Relaxed crystal structures

Cr3TiN4 (P-6m2), relaxed in r2SCAN:
{"group": "P-6m2", "cell": {"a": 5.445, "c": 2.612}, "sites": [["Ti", "1a", 0, 0, 0], ["Cr", "3j", 0.5006, 0.4994, 0], ["N", "3k", 0.1708, 0.8292, 0.5], ["N", "1f", "2/3", "1/3", 0.5]]}
